Relaxed point defects in Zr2CoAl3 (P63/mmc)

Each is one defect in a periodic cell, named by the atoms that it adds and removes. Nearby atoms may have rearranged, and its site needn't be the most stable one. Unless it was free, the lattice is the bulk crystal's, which may come from another functional.

One Zr vacancy (Al24Co8Zr15, net moment 15.3 μB), relaxed in r2SCAN:
47
Lattice="-5.2645 0 8.3057 -5.2645 0 -8.3057 5.2645 -9.1183 0" pbc="T T T"
Al -1.324 -8.413 -6.234
Al -2.679 -6.066 -6.242
Al -3.956 -3.799 -6.226
Al -5.264 -1.53 -6.218
Zr 0 -6.089 -4.851
Zr -2.627 -1.517 -4.663
Co 0 -9.109 -4.158
Co -2.61 -4.562 -4.191
Zr -2.623 -7.58 -3.659
Zr -5.264 -3.058 -3.62
Al 0 -7.603 -2.098
Al -3.93 -5.316 -2.129
Al -1.315 -5.324 -2.124
Al 1.315 -5.324 -2.124
Al -2.629 -3.051 -2.092
Al -6.573 -0.752 -2.069
Al -3.956 -0.752 -2.069
Al -1.312 -0.757 -2.088
Zr -2.758 -7.524 -0.484
Zr 2.758 -7.524 -0.484
Zr -5.264 -3.192 -0.48
Zr 0 -3.047 -0.531
Co 0 -9.115 -0.014
Co -2.568 -4.534 -0.022
Co 2.568 -4.534 -0.022
Co 0 -0.068 -0.018
Zr 0 -6.103 0.481
Zr -7.884 -1.512 0.5
Zr -2.645 -1.512 0.5
Al -5.264 -1.517 2.047
Al -3.94 -8.413 2.072
Al -1.312 -8.366 2.053
Al 1.312 -8.366 2.053
Al -2.586 -6.066 2.064
Al -6.621 -3.775 2.058
Al -3.908 -3.775 2.058
Al -1.309 -3.799 2.079
Zr 0 -6.092 3.625
Zr -2.638 -1.517 3.643
Co -2.655 -4.562 4.115
Co -5.264 -0.019 4.133
Zr -2.641 -7.58 4.647
Zr -5.264 -3.073 4.626
Al 0 -7.616 6.183
Al -1.335 -5.316 6.177
Al -2.635 -3.051 6.213
Al -3.953 -0.757 6.217

One Co vacancy (Al24Co7Zr16, net moment 20.6 μB), relaxed in r2SCAN:
47
Lattice="-5.2645 0 8.3057 -5.2645 0 -8.3057 5.2645 -9.1183 0" pbc="T T T"
Al -1.318 -8.356 -6.197
Al -2.635 -6.074 -6.224
Al -3.945 -3.806 -6.235
Al -5.264 -1.52 -6.213
Zr 0 -6.092 -4.678
Zr -2.654 -1.521 -4.693
Co -2.635 -4.559 -4.153
Co -5.264 0.001 -4.142
Zr -2.654 -7.598 -3.612
Zr -5.264 -3.051 -3.637
Al 0 -7.605 -2.082
Al -3.945 -5.312 -2.071
Al -1.32 -5.314 -2.085
Al 1.32 -5.314 -2.085
Al -2.635 -3.044 -2.082
Al -6.573 -0.759 -2.08
Al -3.956 -0.759 -2.08
Al -1.318 -0.763 -2.108
Zr -2.591 -7.575 -0.519
Zr 2.591 -7.575 -0.519
Zr 0 -3.085 -0.528
Zr -5.264 -3.039 -0.509
Co -2.632 -4.559 0
Co 2.632 -4.559 0
Co -5.264 0 0
Zr 0 -6.079 0.509
Zr -5.264 -6.033 0.528
Zr -7.856 -1.544 0.519
Zr -2.673 -1.544 0.519
Al -3.947 -8.356 2.108
Al -1.309 -8.359 2.08
Al 1.309 -8.359 2.08
Al -2.629 -6.074 2.082
Al -6.585 -3.804 2.085
Al -3.944 -3.804 2.085
Al -1.319 -3.806 2.071
Al -5.264 -1.514 2.082
Zr 0 -6.067 3.637
Zr -2.61 -1.521 3.612
Co -5.264 -0.001 4.142
Co -2.63 -4.559 4.153
Zr -2.61 -7.598 4.693
Zr -5.264 -3.026 4.678
Al 0 -7.599 6.213
Al -1.319 -5.312 6.235
Al -2.629 -3.044 6.224
Al -3.947 -0.763 6.197

One Al vacancy (Al23Co8Zr16, net moment 21 μB), relaxed in r2SCAN:
47
Lattice="-5.2645 0 8.3057 -5.2645 0 -8.3057 5.2645 -9.1183 0" pbc="T T T"
Al -1.317 -8.379 -6.229
Al -2.632 -6.075 -6.229
Al -3.938 -3.792 -6.229
Al -5.266 -1.523 -6.229
Zr -0.055 -6.081 -4.669
Zr -2.632 -1.51 -4.671
Co 0.015 -9.098 -4.159
Co -2.632 -4.566 -4.15
Zr -2.632 -7.599 -3.628
Zr -5.273 -3.041 -3.641
Al 0 -7.594 -2.076
Al -3.944 -5.307 -2.068
Al -1.321 -5.307 -2.068
Al 1.321 -5.307 -2.085
Al -2.632 -3.028 -2.106
Al -6.575 -0.742 -2.077
Al -3.954 -0.742 -2.076
Al -1.311 -0.742 -2.076
Zr -2.632 -7.574 -0.491
Zr 2.632 -7.599 -0.525
Zr -5.256 -3.041 -0.511
Zr -0.008 -3.041 -0.511
Co -5.25 -9.098 0.006
Co -0.015 -9.098 0.006
Co 2.632 -4.566 -0.003
Co -2.632 -4.524 -0.002
Zr -5.32 -6.081 0.516
Zr 0.055 -6.081 0.516
Zr -7.897 -1.51 0.519
Zr -2.632 -1.535 0.521
Al 1.317 -8.379 2.076
Al -3.943 -8.336 2.076
Al -1.322 -8.336 2.076
Al -3.93 -3.899 2.076
Al -1.335 -3.899 2.076
Al -6.591 -3.792 2.076
Al -5.263 -1.523 2.076
Zr 0.055 -6.081 3.637
Zr -2.632 -1.535 3.632
Co -0.015 -9.098 4.147
Co -2.632 -4.524 4.155
Zr -2.632 -7.574 4.644
Zr -5.256 -3.041 4.664
Al 0 -7.594 6.229
Al -1.321 -5.307 6.221
Al -3.954 -0.742 6.229
Al -2.632 -3.028 6.258
